Relaxed point defects in NiPd5 (P4/nmm)

Each is one defect in a periodic cell, named by the atoms that it adds and removes. Nearby atoms may have rearranged, and its site needn't be the most stable one. Unless it was free, the lattice is the bulk crystal's, which may come from another functional.

One interstitial H atom (HNi10Pd50, net moment 25.7 μB), relaxed in r2SCAN with the lattice free:
61
Lattice="5.4966 -2.748 0 2.7484 5.4962 0 0 0 22.7555" pbc="T T T"
Ni 0.695 0.684 0.673
Ni 3.427 0.687 0.673
Ni 6.185 0.685 0.667
Ni 3.435 3.434 0.672
Ni 6.182 3.436 0.667
Pd 2.06 -0.693 2.396
Pd 4.809 -0.688 2.375
Pd 2.062 2.065 2.396
Pd 4.815 2.063 2.386
Pd 7.552 2.057 2.386
Pd 0.627 0.692 4.377
Pd 3.495 0.68 4.377
Pd 6.2 0.695 4.418
Pd 3.435 3.434 4.417
Pd 6.166 3.426 4.418
H 2.061 0.686 5.42
Pd 4.809 -0.688 6.436
Pd 4.817 2.042 6.435
Pd 7.55 2.078 6.435
Pd 2.055 -0.746 6.471
Pd 2.067 2.118 6.471
Pd 0.683 0.688 8.426
Pd 3.439 0.684 8.426
Pd 6.178 0.693 8.432
Pd 3.435 3.434 8.441
Pd 6.188 3.427 8.432
Pd 2.064 -0.686 10.401
Pd 4.809 -0.688 10.403
Pd 2.058 2.058 10.401
Pd 4.807 2.062 10.407
Pd 7.559 2.058 10.407
Pd 0.687 0.686 12.382
Pd 3.435 0.686 12.382
Pd 6.183 0.686 12.382
Pd 3.435 3.434 12.383
Pd 6.184 3.434 12.382
Pd 2.061 -0.688 14.36
Pd 4.809 -0.688 14.359
Pd 2.061 2.06 14.36
Pd 4.809 2.06 14.358
Pd 7.558 2.06 14.358
Pd 0.686 0.687 16.33
Pd 3.435 0.685 16.33
Pd 6.183 0.686 16.329
Pd 3.435 3.434 16.33
Pd 6.183 3.434 16.329
Pd 2.061 -0.688 18.307
Pd 4.809 -0.688 18.308
Pd 2.061 2.06 18.307
Pd 4.809 2.06 18.307
Pd 7.557 2.06 18.307
Pd 0.687 0.687 20.312
Pd 3.435 0.685 20.312
Pd 6.183 0.687 20.314
Pd 3.435 3.434 20.311
Pd 6.183 3.433 20.314
Ni 2.06 -0.689 22.03
Ni 4.809 -0.688 22.034
Ni 2.062 2.061 22.03
Ni 4.807 2.059 22.033
Ni 7.56 2.062 22.033
